Relaxed point defects in Cu2CdGeTe2S2 (C2)

Each is one defect in a periodic cell, named by the atoms that it adds and removes. Nearby atoms may have rearranged, and its site needn't be the most stable one. Unless it was free, the lattice is the bulk crystal's, which may come from another functional.

One interstitial Zn atom (Cd6Cu12Ge6S12Te12Zn, charge +2), loosely relaxed in r2SCAN:
49
Lattice="3.6752 -8.746 5.2514 3.6752 8.746 5.2514 -5.1546 0 10.4795" pbc="T T T"
S 0.49 1.432 2.055
Cu 1.357 -2.874 3.681
Cu 1.356 2.885 3.673
Te -0.452 -1.288 4.637
Zn 3.676 -8.646 5.277
Cd 3.677 -5.601 5.265
Cd 3.679 -0.141 5.28
Cd 3.682 5.509 5.275
Te 1.589 1.612 5.93
Te 1.505 -4.111 5.981
Cu -0.194 -0.013 6.875
S -1.884 1.453 7.339
S 4.302 -1.457 7.412
S 4.315 4.323 7.419
Ge 2.401 -2.628 7.932
Ge 2.418 3.125 7.888
Ge 2.278 -8.506 8.035
S 0.548 4.328 8.435
S 0.486 -1.484 8.469
Cu -1.076 -3.078 8.916
Cu -1.215 2.955 8.911
Cu 5.082 0.025 9.022
Te 3.226 -4.23 9.812
Te -3.045 -1.361 9.758
Te 3.237 1.643 9.872
Cd 1.107 -5.916 10.516
Cd 1.103 -0.058 10.516
Cd 1.11 5.715 10.519
Te -1.015 -4.229 11.217
Te -1.036 1.647 11.153
Te 5.247 -1.36 11.275
Cu -2.86 0.012 12.014
Cu 3.283 -3.089 12.118
Cu 3.424 2.94 12.118
S 1.725 -1.485 12.559
S 1.669 4.326 12.6
Ge -0.069 -8.509 12.992
Ge -0.19 -2.627 13.092
Ge -0.206 3.122 13.136
S -2.09 -1.458 13.621
S -2.105 4.313 13.615
S 4.089 1.446 13.696
Cu 2.395 -0.014 14.16
Te 0.703 -4.107 15.049
Te 0.612 1.612 15.101
Te 2.659 -1.298 16.392
Cu 0.842 2.89 17.345
Cu 0.848 -2.886 17.354
S 1.715 1.432 18.964

One interstitial Zn atom (Cd6Cu12Ge6S12Te12Zn), loosely relaxed in r2SCAN:
49
Lattice="3.6752 -8.746 5.2514 3.6752 8.746 5.2514 -5.1546 0 10.4795" pbc="T T T"
S 0.649 1.439 2.097
Cu 1.373 -2.992 3.717
Cu 1.248 3.01 3.669
Te -0.504 -1.318 4.494
Cd 3.652 5.642 5.261
Te 1.69 -4.353 5.935
Te 1.655 1.6 5.886
Ge 1.733 -1.518 6.659
Cu -0.344 0.049 6.761
S 4.528 -1.433 7.287
S -2.032 1.448 7.303
S 4.286 4.295 7.353
Zn 3.551 -3.486 7.573
Ge 2.421 -8.501 7.794
Ge 2.415 3.088 7.872
S 0.239 -1.481 8.419
S 0.52 4.243 8.429
Cu -1.392 -2.977 8.927
Cu -1.225 2.836 8.917
Cu 5.054 -0.034 8.976
Te -3.129 -1.303 9.841
Te 3.21 1.556 9.823
Te 3.164 -4.172 9.964
Cd 1.125 -5.954 10.413
Cd 1.126 -0.206 10.421
Cd 1.159 5.627 10.474
Te -1.001 -4.231 11.159
Te 5.245 -1.347 11.181
Te -0.976 1.546 11.156
Cu -2.808 -0.031 12.102
Cu 3.474 2.849 12.066
Cu 3.496 -2.921 12.219
S 1.722 -1.521 12.567
S 1.754 4.287 12.558
Ge -0.176 -8.578 13.072
Ge -0.165 -2.707 13.089
Ge -0.138 3.102 13.061
S -2.064 -1.544 13.646
S 4.194 1.362 13.629
S -2.034 4.267 13.638
Cu 2.461 -0.054 14.139
Te 0.674 -4.243 15.032
Te 0.745 1.664 15.037
Cd -1.375 -6.078 15.611
Cd -1.275 -0.095 15.641
Te 2.768 -1.361 16.359
Cu 0.957 -2.994 17.308
Cu 0.876 2.911 17.336
S 1.609 1.35 18.821

One interstitial Zn atom (Cd6Cu12Ge6S12Te12Zn, charge -2), loosely relaxed in r2SCAN:
49
Lattice="3.6752 -8.746 5.2514 3.6752 8.746 5.2514 -5.1546 0 10.4795" pbc="T T T"
S 0.561 1.333 2.109
S 2.27 4.485 3.334
Cu 1.29 -2.944 3.539
Cu 0.771 2.861 3.724
Te -0.533 -1.4 4.561
Cd 3.566 -0.155 5.109
Te 1.843 -4.14 5.813
Te 1.52 1.632 5.852
Cu -0.281 0.019 6.743
S -2.058 1.411 7.192
S 4.228 -1.413 7.281
S 4.267 4.245 7.284
Ge 2.384 -8.64 7.841
Ge 2.358 3.105 7.824
Ge 2.384 -2.622 7.864
S 0.645 -1.248 8.4
S 0.458 4.27 8.352
Cu -1.088 -2.602 8.646
Cu -1.297 2.819 8.793
Cu 4.994 -0.018 8.898
Te -3.031 -1.313 9.778
Te 3.244 1.63 9.791
Te 2.758 -4.186 9.925
Cd 0.675 -5.995 10.458
Cd 1.109 5.468 10.537
Cd 1.152 -0.01 10.683
Te -1.435 -4.227 10.842
Te 5.301 -1.374 11.107
Te -1.03 1.653 11.098
Cu -2.798 0.011 12.009
Cu 3.898 2.851 11.955
Cu 3.474 -2.919 12.072
Zn -1.234 3.829 12.461
S 2.319 4.384 12.471
S 1.825 -1.447 12.646
Ge -0.176 -2.702 12.877
Ge -0.2 -8.567 13.098
S -2.14 -1.521 13.549
S 4.219 1.337 13.574
Ge 0.66 3.894 13.993
Cu 2.556 -0.051 14.254
Te 0.68 -4.171 14.965
Te 0.638 1.405 15.068
Cd -1.449 5.579 15.589
Cd -1.262 -5.994 15.731
Te 2.728 -1.445 16.436
Cu 0.756 -2.91 17.247
Cu 0.777 2.687 17.325
S 1.617 1.375 18.951

One interstitial Zn atom (Cd6Cu12Ge6S12Te12Zn, charge -1, atomic moments summing to 0.7 μB), loosely relaxed in r2SCAN:
49
Lattice="3.6752 -8.746 5.2514 3.6752 8.746 5.2514 -5.1546 0 10.4795" pbc="T T T"
S 0.774 1.485 2.075
Cu 1.398 -3.012 3.736
Cu 1.255 3.055 3.652
Te -0.463 -1.372 4.605
Cd 3.636 5.668 5.274
Te 1.745 -4.419 5.926
Te 1.633 1.61 5.869
Ge 1.622 -1.58 6.591
Cu -0.335 0.106 6.814
S 4.556 -1.47 7.309
S -2.052 1.479 7.298
S 4.282 4.303 7.355
Zn 3.519 -3.473 7.611
Ge 2.427 -8.45 7.838
Ge 2.409 3.089 7.853
S 0.224 -1.468 8.441
S 0.523 4.261 8.411
Cu -1.404 -2.964 8.936
Cu -1.22 2.856 8.906
Cu 5.082 -0.031 8.959
Te -3.129 -1.287 9.847
Te 3.23 1.56 9.795
Te 3.105 -4.219 9.977
Cd 1.06 -6.001 10.354
Cd 1.187 -0.228 10.415
Cd 1.187 5.605 10.476
Te 5.25 -1.335 11.149
Te -0.909 1.557 11.137
Te -1.003 -4.233 11.157
Cu 3.439 2.89 12.026
Cu -2.734 -0.015 12.097
Cu 3.503 -2.909 12.172
S 1.724 -1.527 12.574
S 1.734 4.298 12.583
Ge -0.169 -8.577 13.066
Ge -0.161 -2.718 13.087
Ge -0.142 3.093 13.082
S -2.06 -1.554 13.634
S 4.053 1.392 13.593
S -2.011 4.29 13.643
Cu 2.397 -0.054 14.154
Te 0.683 -4.234 15.034
Te 0.659 1.63 15.067
Cd -1.308 -6.126 15.617
Cd -1.338 -0.163 15.705
Te 2.793 -1.36 16.35
Cu 0.996 -2.991 17.309
Cu 0.866 2.92 17.328
S 1.621 1.36 18.804

One interstitial Zn atom (Cd6Cu12Ge6S12Te12Zn, charge +1, atomic moments summing to 0.7 μB), loosely relaxed in r2SCAN:
49
Lattice="3.6752 -8.746 5.2514 3.6752 8.746 5.2514 -5.1546 0 10.4795" pbc="T T T"
Zn 0.034 0.075 0.129
S 0.678 1.467 2.001
Cu 1.328 -2.883 3.675
Cu 1.38 2.918 3.684
Te -0.482 -1.31 4.63
Cd 3.609 -0.167 5.246
Te 1.535 -4.159 5.944
Te 1.549 1.606 5.919
Cu -0.218 -0.049 6.857
S -1.899 1.436 7.323
S 4.274 -1.475 7.362
S 4.316 4.305 7.396
Ge 2.397 -2.671 7.9
Ge 2.423 3.107 7.867
Ge 2.212 -8.402 8.002
S 0.495 -1.514 8.448
S 0.553 4.317 8.404
Cu -1.083 -3.09 8.894
Cu -1.204 2.938 8.883
Cu 5.07 -0.016 8.979
Te -3.035 -1.374 9.724
Te 3.187 -4.272 9.802
Te 3.263 1.635 9.85
Cd 1.059 -5.954 10.492
Cd 1.166 -0.093 10.476
Cd 1.099 5.726 10.481
Te -0.949 1.625 11.111
Te -1.035 -4.243 11.197
Te 5.291 -1.434 11.176
Cu -2.768 -0.005 11.978
Cu 3.293 -3.09 12.086
Cu 3.394 2.972 12.092
S 1.725 -1.499 12.544
S 1.642 4.347 12.57
Ge -0.092 -8.516 12.992
Ge -0.19 -2.648 13.065
Ge -0.205 3.113 13.1
S -2.1 -1.492 13.591
S -2.095 4.314 13.566
S 3.895 1.507 13.726
Cu 2.294 -0.023 14.165
Te 0.721 -4.114 15.014
Te 0.526 1.612 15.098
Cd -1.468 5.483 15.718
Cd -1.405 -5.648 15.782
Te 2.641 -1.296 16.384
Cu 0.834 -2.89 17.321
Cu 0.846 2.853 17.36
S 1.709 1.409 18.971

One interstitial Ni atom (Cd6Cu12Ge6NiS12Te12, charge +2, atomic moments summing to 1.8 μB), loosely relaxed in r2SCAN:
49
Lattice="3.6752 -8.746 5.2514 3.6752 8.746 5.2514 -5.1546 0 10.4795" pbc="T T T"
S 0.49 1.326 2.055
Cu 1.315 2.847 3.606
Cu 1.343 -2.909 3.657
Te -0.467 -1.347 4.647
Ni 3.667 -8.294 5.246
Cd 3.682 -5.618 5.263
Cd 3.675 -0.168 5.255
Te 1.586 1.582 5.901
Te 1.494 -4.132 5.978
Cu -0.196 -0.032 6.866
S -1.901 1.426 7.306
S 4.284 -1.493 7.379
S 4.322 4.289 7.383
Ge 2.42 3.099 7.85
Ge 2.373 -2.649 7.926
Ge 2.279 -8.567 8.031
S 0.554 4.317 8.371
S 0.452 -1.501 8.469
Cu -1.221 -2.987 8.937
Cu 5.027 0.015 8.947
Cu -1.206 2.934 8.867
Te 3.222 -4.243 9.796
Te -3.145 -1.3 9.806
Te 3.218 1.638 9.848
Cd 1.101 -5.926 10.492
Cd 1.099 -0.063 10.494
Cd 1.1 5.643 10.495
Te -1.021 1.642 11.138
Te -1.024 -4.241 11.191
Te 5.352 -1.303 11.192
Cu -2.822 0.009 12.047
Cu 3.414 -2.991 12.051
Cu 3.41 2.924 12.12
S 1.746 -1.497 12.519
S 1.653 4.315 12.615
Ge -0.073 -8.57 12.957
Ge -0.174 -2.649 13.06
Ge -0.219 3.103 13.134
S -2.085 -1.5 13.612
S -2.123 4.289 13.608
S 4.099 1.418 13.685
Cu 2.387 -0.03 14.128
Te 0.707 -4.131 15.007
Te 0.607 1.587 15.089
Cd -1.472 5.512 15.735
Te 2.661 -1.35 16.345
Cu 0.847 -2.912 17.333
Cu 0.885 2.849 17.381
S 1.713 1.33 18.929

One interstitial Ni atom (Cd6Cu12Ge6NiS12Te12, charge +4, atomic moments summing to 3.3 μB), loosely relaxed in r2SCAN:
49
Lattice="3.6752 -8.746 5.2514 3.6752 8.746 5.2514 -5.1546 0 10.4795" pbc="T T T"
S 0.676 1.431 2.151
Cu 1.307 -2.92 3.612
Cu 1.279 2.927 3.827
Te -0.474 -1.288 4.544
Cd 3.564 -5.962 5.19
Cd 3.668 -0.162 5.259
Cd 3.665 5.779 5.337
Te 1.528 -4.198 5.883
Te 1.561 1.569 5.962
Cu -0.278 -0.034 6.831
S 4.293 -1.564 7.322
S -2.006 1.379 7.302
S 4.263 4.299 7.331
Ge 2.327 -8.532 7.848
Ge 2.385 -2.71 7.843
Ge 2.372 3.127 7.878
S 0.484 -1.535 8.363
S 0.507 4.354 8.389
Cu -1.195 2.898 8.778
Cu -1.251 -2.906 8.901
Cu 4.937 -0.017 8.868
Te -3.059 -1.294 9.817
Te 3.153 1.612 9.84
Te 3.147 -4.186 9.855
Cd 1.137 -0.231 10.446
Cd 1.052 -5.966 10.486
Cd 1.118 5.711 10.504
Te -1.05 -4.233 11.138
Te 5.178 -1.292 11.123
Te -0.981 1.699 11.141
Ni -3.051 3.084 11.967
Cu 3.4 -2.904 12.11
Cu -2.789 -0.002 12.052
Cu 3.446 2.887 12.082
S 1.65 -1.507 12.597
S 1.752 4.336 12.592
Ge -0.224 -8.546 13.125
Ge -0.264 -2.701 13.079
Ge -0.066 3.115 13.151
S -2.115 -1.495 13.632
S 4.119 1.392 13.654
S -2.056 4.251 13.655
Cu 2.416 -0.053 14.167
Te 0.668 -4.236 15.019
Te 0.651 1.58 15.115
Te 2.658 -1.339 16.43
Cu 0.878 -3.014 17.322
Cu 0.846 2.892 17.36
S 1.545 1.368 18.893

One interstitial Ni atom (Cd6Cu12Ge6NiS12Te12), loosely relaxed in r2SCAN:
49
Lattice="3.6752 -8.746 5.2514 3.6752 8.746 5.2514 -5.1546 0 10.4795" pbc="T T T"
S 0.598 1.388 2.053
Cu 1.2 2.869 3.644
Cu 1.306 -2.91 3.658
Te -0.498 -1.277 4.559
Cd 3.626 5.693 5.265
Te 1.597 -4.184 5.903
Te 1.58 1.617 5.886
Cu -0.24 0.021 6.806
S 4.297 -1.5 7.34
S -1.972 1.442 7.328
S 4.278 4.332 7.342
Ge 2.387 3.136 7.84
Ge 2.374 -8.514 7.852
Ge 2.38 -2.658 7.853
S 0.474 4.294 8.344
S 0.501 -1.456 8.38
Cu -1.265 -2.849 8.878
Cu 5.007 0.018 8.893
Cu -1.253 2.892 8.929
Te 3.154 -4.194 9.81
Te -3.091 -1.289 9.814
Te 3.19 1.619 9.8
Cd 1.133 5.672 10.381
Cd 1.06 -5.932 10.492
Cd 1.11 -0.145 10.499
Te -1.03 -4.167 11.133
Te -1.021 1.558 11.15
Te 5.222 -1.276 11.153
Cu 3.526 2.863 12.032
Cu 3.44 -2.931 12.051
Cu -2.817 -0.046 12.085
S 1.843 4.411 12.54
S 1.707 -1.523 12.585
Ni -0.219 5.253 12.678
Ge -0.197 -8.456 13.134
Ge -0.195 -2.696 13.114
Ge -0.189 3.085 13.075
S -2.087 -1.518 13.657
S 4.159 1.403 13.658
S -2.187 4.319 13.698
Cu 2.427 -0.022 14.126
Te 0.652 -4.19 15.07
Te 0.648 1.619 15.053
Cd -1.457 -5.905 15.735
Cd -1.454 -0.126 15.729
Te 2.686 -1.285 16.466
Cu 0.871 2.928 17.303
Cu 0.909 -2.936 17.353
S 1.577 1.463 18.901

One interstitial Ni atom (Cd6Cu12Ge6NiS12Te12, charge +1, atomic moments summing to 0.9 μB), loosely relaxed in r2SCAN:
49
Lattice="3.6752 -8.746 5.2514 3.6752 8.746 5.2514 -5.1546 0 10.4795" pbc="T T T"
S 0.63 1.433 2.152
Cu 1.351 -2.921 3.722
Cu 1.353 2.915 3.711
Te -0.465 -1.299 4.606
Cd 3.686 -5.979 5.281
Cd 3.686 -0.135 5.294
Te 1.58 1.61 5.947
Te 1.585 -4.222 5.953
Cu -0.223 -0.014 6.851
S 4.271 -1.5 7.389
S -1.957 1.393 7.389
S 4.235 4.367 7.401
Ge 2.406 -8.473 7.947
Ge 2.384 -2.697 7.901
Ge 2.363 3.144 7.885
S 0.481 -1.516 8.418
S 0.482 4.343 8.393
Cu -1.17 -3.022 8.922
Cu 4.911 0.1 8.908
Cu -1.249 2.935 8.925
Te 3.217 -4.211 9.847
Te -2.956 -1.338 9.949
Te 3.134 1.662 9.884
Cd 1.143 -5.968 10.542
Cd 1.061 -0.135 10.506
Cd 1.11 5.697 10.482
Te -0.966 -4.234 11.198
Te 5.314 -1.208 11.167
Te -1.022 1.627 11.175
Cu 3.441 -2.922 12.059
Cu 3.444 2.946 12.148
Cu -2.775 0.011 12.183
S 1.723 -1.496 12.582
S 1.681 4.333 12.589
Ge -0.174 -8.561 13.026
Ge -0.165 -2.689 13.139
Ge -0.207 3.147 13.125
S -2.059 -1.523 13.697
S 4.167 1.429 13.693
S -2.092 4.336 13.65
Cu 2.44 -0.002 14.138
Te 0.615 -4.212 15.089
Te 0.617 1.608 15.057
Cd -1.435 5.65 15.739
Te 2.663 -1.324 16.362
Cu 0.763 3.002 17.218
Cu 0.856 -2.902 17.337
S 1.527 1.501 18.838
Ni 2.149 -0.252 20.064

One interstitial Ni atom (Cd6Cu12Ge6NiS12Te12, charge +3, atomic moments summing to 0.9 μB), relaxed in r2SCAN:
49
Lattice="3.6752 -8.746 5.2514 3.6752 8.746 5.2514 -5.1546 0 10.4795" pbc="T T T"
S 0.721 1.428 2.142
Cu 1.327 -2.895 3.632
Cu 1.322 2.936 3.806
Te -0.442 -1.254 4.536
Cd 3.566 -5.934 5.167
Cd 3.69 5.752 5.367
Te 1.53 -4.192 5.889
Te 1.566 1.602 5.956
Cu -0.267 -0.029 6.812
S 4.3 -1.537 7.31
S -1.994 1.378 7.327
S 4.299 4.293 7.369
Ge 2.358 -8.507 7.825
Ge 2.4 -2.694 7.836
Ge 2.391 3.134 7.885
S 0.493 -1.533 8.352
S 0.524 4.363 8.394
Cu -1.173 2.902 8.794
Cu -1.232 -2.932 8.908
Cu 4.941 -0.009 8.883
Te 3.19 -4.176 9.826
Te -3.021 -1.31 9.831
Te 3.151 1.613 9.852
Cd 1.138 -0.254 10.449
Cd 1.093 -5.951 10.5
Cd 1.126 5.754 10.483
Te 5.2 -1.294 11.119
Te -0.97 1.703 11.14
Te -1.042 -4.229 11.154
Cu -2.757 -0.019 12.05
Ni -3.077 3.125 11.95
Cu 3.427 -2.919 12.085
Cu 3.452 2.894 12.078
S 1.693 -1.504 12.604
S 1.766 4.363 12.565
Ge -0.205 -8.555 13.136
Ge -0.235 -2.674 13.07
Ge -0.048 3.143 13.13
S -2.084 -1.492 13.644
S 4.172 1.423 13.648
S -2.023 4.297 13.634
Cu 2.452 -0.002 14.138
Te 0.706 -4.203 15.014
Te 0.678 1.612 15.084
Cd -1.469 -0.114 15.729
Te 2.657 -1.3 16.399
Cu 0.893 -2.973 17.301
Cu 0.874 2.868 17.349
S 1.562 1.362 18.9

One interstitial C atom (CCd6Cu12Ge6S12Te12, charge +2), loosely relaxed in r2SCAN:
49
Lattice="3.6752 -8.746 5.2514 3.6752 8.746 5.2514 -5.1546 0 10.4795" pbc="T T T"
C 0.097 1.511 2.634
Cu 1.24 2.828 3.508
Cu 1.332 -2.921 3.646
Te -0.472 -1.326 4.617
Cd 3.643 -0.142 5.279
Cd 3.63 5.718 5.282
Te 1.533 1.608 5.911
Te 1.489 -4.201 5.952
Cu -0.241 -0.046 6.856
S 4.286 4.327 7.336
S 4.278 -1.518 7.358
S -1.948 1.398 7.367
Ge 2.394 -2.687 7.863
Ge 2.401 3.143 7.857
Ge 2.239 -8.49 8.065
S 0.502 -1.531 8.417
S 0.504 4.302 8.403
Cu -1.208 -2.985 8.914
Cu -1.268 2.919 8.92
Cu 4.956 -0.055 8.953
Te 3.223 -4.201 9.819
Te -3.047 -1.348 9.775
Te 3.259 1.671 9.824
Cd 1.283 -0.203 10.451
Cd 1.093 5.659 10.5
Cd 1.105 -5.937 10.561
Te -0.774 1.637 11.108
Te -1.005 -4.226 11.19
Te 5.273 -1.223 11.25
Cu -2.426 -0.105 11.933
S -3.979 1.601 11.921
Cu 3.518 -2.935 12.106
Cu 3.395 2.891 12.16
S 1.768 -1.522 12.573
S 1.665 4.311 12.617
Ge -0.162 -8.536 13.091
Ge -0.132 -2.678 13.082
Ge -0.2 3.108 13.173
S -2.051 -1.533 13.646
S -2.135 4.28 13.685
S 4.038 1.419 13.77
Cu 2.353 -0.063 14.196
Te 0.681 -4.133 15.071
Te 0.599 1.598 15.111
Cd -1.662 -5.582 15.156
Te 2.679 -1.339 16.438
Cu 0.852 2.898 17.343
Cu 0.871 -2.923 17.406
S 1.543 1.301 18.825

One interstitial C atom (CCd6Cu12Ge6S12Te12, charge +4), relaxed in r2SCAN:
49
Lattice="3.6752 -8.746 5.2514 3.6752 8.746 5.2514 -5.1546 0 10.4795" pbc="T T T"
S 0.588 1.295 2.39
Cu 1.373 -2.759 3.536
Cu 1.407 2.933 3.801
Te -0.497 -1.425 4.734
Cd 3.627 5.717 5.207
Cd 3.681 -0.013 5.307
Te 2.244 -3.94 5.684
Te 1.552 1.65 6.025
Cu -0.246 0.02 6.892
S -2.05 1.347 7.252
S 4.239 4.415 7.348
S 4.303 -1.384 7.419
Ge 2.369 3.209 7.936
Ge 2.365 -8.675 8.002
Ge 2.421 -2.582 8.005
S 0.492 -1.487 8.439
S 0.399 4.32 8.423
Cu -1.273 -2.896 8.804
Cu -1.16 2.693 8.827
Cu 5.057 0.087 8.946
Te 3.229 -4.195 9.845
Te -3.072 -1.293 9.78
Te 3.314 1.755 9.881
Cd 1.088 -5.884 10.501
Cd 1.16 0.043 10.45
Cd 1.003 5.641 10.533
Te -1.075 -4.146 11.068
Te 5.232 -1.284 11.19
Te -1.062 1.637 11.167
Cu -2.892 0.002 12.005
Cu 3.43 -2.916 12.095
Cu 3.189 2.611 12.261
S 1.747 -1.412 12.528
S 1.728 4.272 12.58
Ge -0.243 -2.444 12.82
Ge -0.263 -8.6 13.046
Ge -0.217 3.15 13.127
S -2.051 -1.35 13.614
S -2.098 4.332 13.6
S 4.205 1.337 13.78
Cu 2.372 0.061 14.143
Te 0.521 -4.173 14.711
Te 0.622 1.683 15.094
Cd -1.297 -6.553 15.886
C -0.828 -4.137 16.277
Te 2.518 -1.384 16.361
Cu 0.538 -3.026 17.164
Cu 0.822 3.013 17.343
S 1.624 1.476 18.864

One interstitial C atom (CCd6Cu12Ge6S12Te12), loosely relaxed in r2SCAN:
49
Lattice="3.6752 -8.746 5.2514 3.6752 8.746 5.2514 -5.1546 0 10.4795" pbc="T T T"
C 0.238 1.529 2.446
Cu 1.034 2.755 3.631
Cu 1.305 -2.909 3.712
Te -0.496 -1.301 4.655
Cd 3.595 5.72 5.226
Cd 3.627 -0.116 5.283
Te 1.547 -4.221 5.985
Te 1.536 1.634 5.956
Cu -0.206 -0.04 6.88
S 4.305 -1.516 7.346
S -1.938 1.402 7.359
S 4.266 4.384 7.351
Ge 2.434 -2.688 7.903
Ge 2.406 3.165 7.896
Ge 2.316 -8.378 8.083
S 0.554 -1.514 8.448
S 0.508 4.334 8.422
Cu -1.121 -3.018 8.838
Cu 5.047 -0.066 8.934
Cu -1.24 2.921 8.898
Te -2.987 -1.461 9.675
Te 3.311 1.636 9.816
Te 3.23 -4.137 9.902
Cd 1.243 -0.115 10.5
Cd 1.092 5.683 10.532
Cd 1.126 -5.888 10.569
Te -0.87 1.636 11.12
Te -1 -4.169 11.193
Te 5.297 -1.186 11.293
S -4.387 0.99 11.438
Cu -2.454 -0.213 11.863
Cu 3.433 2.842 12.13
Cu 3.534 -2.832 12.164
S 1.751 -1.454 12.621
S 1.697 4.263 12.586
Ge -0.162 -8.513 13.109
Ge -0.14 -2.631 13.115
Ge -0.227 3.125 13.142
S -2.081 -1.515 13.662
S -2.186 4.214 13.681
S 4.039 1.451 13.821
Cu 2.341 -0.004 14.257
Te 0.713 -4.119 15.057
Te 0.559 1.643 15.111
Cd -1.525 -5.664 15.338
Te 2.665 -1.32 16.458
Cu 0.832 2.974 17.306
Cu 0.892 -2.955 17.423
S 1.561 1.383 18.782

One interstitial C atom (CCd6Cu12Ge6S12Te12, charge -2), loosely relaxed in r2SCAN:
49
Lattice="3.6752 -8.746 5.2514 3.6752 8.746 5.2514 -5.1546 0 10.4795" pbc="T T T"
S 0.592 1.393 2.188
Cu 1.276 -2.87 3.671
Cu 1.292 2.983 3.685
Te -0.721 -1.507 4.567
Cd 3.693 5.839 5.502
Te 1.532 1.574 5.84
Te 1.704 -4.226 5.861
Cu -0.29 -0.077 6.652
S -2.057 1.37 7.042
S 4.274 -1.365 7.321
S 4.322 4.269 7.372
Ge 2.422 -2.622 7.783
Ge 2.377 3.109 7.774
Ge 2.357 -8.541 7.954
S 0.484 4.309 8.136
S 0.605 -1.375 8.328
Cu -1.198 2.842 8.465
Cu 5.013 0.153 8.892
Cu -1.059 -2.702 9.028
Te -3.088 -1.273 9.736
Te 3.134 -4.139 9.754
Te 3.171 1.727 9.839
Cd 0.932 -5.817 10.371
Cd 1.257 -0.242 10.589
Cd 0.813 5.133 10.604
Te -0.999 1.347 10.693
Te 5.248 -1.172 11.145
Te -1.007 -4.063 11.219
C -0.699 3.391 11.28
Cu 3.433 -2.826 11.961
Cu -2.861 0.065 11.965
Cu 3.492 3.023 12.116
S 1.668 -1.585 12.675
S 1.866 4.438 12.895
Ge -0.228 -8.505 13.021
Ge -0.275 3.498 13.168
Ge -0.244 -2.827 13.462
S -2.199 -1.453 13.544
S 4.131 1.426 13.616
S -2.182 4.538 13.952
Cu 2.418 -0.006 14.141
Te 0.54 1.651 14.911
Te 1.142 -4.462 15.588
Cd -1.52 -0.135 15.589
Cd -1.236 -5.964 15.757
Te 2.662 -1.306 16.379
Cu 0.919 2.905 17.168
Cu 0.875 -2.734 17.57
S 1.636 1.519 18.862

One interstitial C atom (CCd6Cu12Ge6S12Te12, charge -1, atomic moments summing to 0.6 μB), loosely relaxed in r2SCAN:
49
Lattice="3.6752 -8.746 5.2514 3.6752 8.746 5.2514 -5.1546 0 10.4795" pbc="T T T"
C 0.179 1.6 2.257
Cu 1.093 2.844 3.413
Cu 1.282 -2.844 3.624
Te -0.531 -1.196 4.512
Cd 3.599 -0.084 5.309
Cd 3.613 5.8 5.256
Cd 3.635 -5.902 5.539
Te 1.513 -4.116 5.913
Te 1.515 1.698 5.875
Cu -0.2 -0.005 6.795
S 4.304 -1.491 7.348
S -1.947 1.409 7.343
S 4.28 4.369 7.334
Ge 2.222 -8.197 7.945
Ge 2.395 -2.644 7.878
Ge 2.389 3.171 7.861
S 0.531 -1.449 8.418
S 0.502 4.35 8.424
Cu -1.07 -3.032 8.776
Cu 5.095 -0.007 8.909
Cu -1.227 2.917 8.877
Te -2.905 -1.5 9.628
Te 3.192 -4.162 9.836
Te 3.282 1.636 9.78
Cd 1.082 -5.909 10.548
Cd 1.104 5.781 10.502
Cd 1.252 -0.17 10.555
Te -0.812 1.643 11.119
Te -0.999 -4.171 11.193
Te 5.205 -1.185 11.251
S -4.261 0.401 11.727
Cu -2.185 -0.295 11.901
Cu 3.428 2.913 12.048
Cu 3.499 -2.9 12.103
S 1.677 4.292 12.538
S 1.728 -1.546 12.67
Ge -0.171 -8.493 13.178
Ge -0.137 -2.754 13.202
Ge -0.231 3.154 13.15
S -1.995 -1.557 13.713
S -2.176 4.277 13.682
S 3.904 1.52 13.773
Cu 2.271 -0.007 14.241
Te 0.639 -4.287 15.132
Te 0.535 1.667 15.145
Te 2.639 -1.262 16.468
Cu 0.888 -2.942 17.362
Cu 0.895 2.934 17.401
S 1.647 1.477 18.987

One interstitial C atom (CCd6Cu12Ge6S12Te12, charge +1, atomic moments summing to 0.7 μB), loosely relaxed in r2SCAN:
49
Lattice="3.6752 -8.746 5.2514 3.6752 8.746 5.2514 -5.1546 0 10.4795" pbc="T T T"
C 0.215 1.55 2.559
Cu 1.336 -2.902 3.677
Cu 1.075 2.765 3.721
Te -0.464 -1.297 4.635
Cd 3.606 5.702 5.235
Cd 3.656 -0.127 5.293
Te 1.51 -4.209 5.975
Te 1.555 1.597 5.997
Cu -0.221 -0.064 6.884
S -1.941 1.39 7.347
S 4.277 4.363 7.349
S 4.31 -1.527 7.359
Ge 2.426 -2.691 7.887
Ge 2.409 3.17 7.904
Ge 2.299 -8.397 8.091
S 0.536 -1.539 8.441
S 0.512 4.349 8.414
Cu -1.163 -3.013 8.848
Cu -1.249 2.953 8.847
Cu 5.009 -0.029 8.92
Te -3.01 -1.432 9.691
Te 3.276 1.64 9.828
Te 3.206 -4.148 9.897
Cd 1.238 -0.164 10.487
Cd 1.097 5.7 10.526
Cd 1.097 -5.897 10.572
Te -0.835 1.665 11.065
Te -1.014 -4.182 11.188
Te 5.311 -1.166 11.269
S -4.263 1.134 11.602
Cu -2.399 -0.163 11.857
Cu 3.556 -2.838 12.139
Cu 3.41 2.849 12.137
S 1.753 -1.485 12.601
S 1.676 4.27 12.586
Ge -0.166 -8.523 13.093
Ge -0.141 -2.652 13.102
Ge -0.231 3.11 13.143
S -2.057 -1.498 13.648
S -2.186 4.204 13.677
S 4.043 1.441 13.802
Cu 2.352 -0.028 14.227
Te 0.692 -4.139 15.056
Te 0.584 1.626 15.1
Cd -1.6 -5.633 15.274
Te 2.654 -1.326 16.45
Cu 0.836 2.943 17.311
Cu 0.883 -2.974 17.413
S 1.559 1.363 18.79
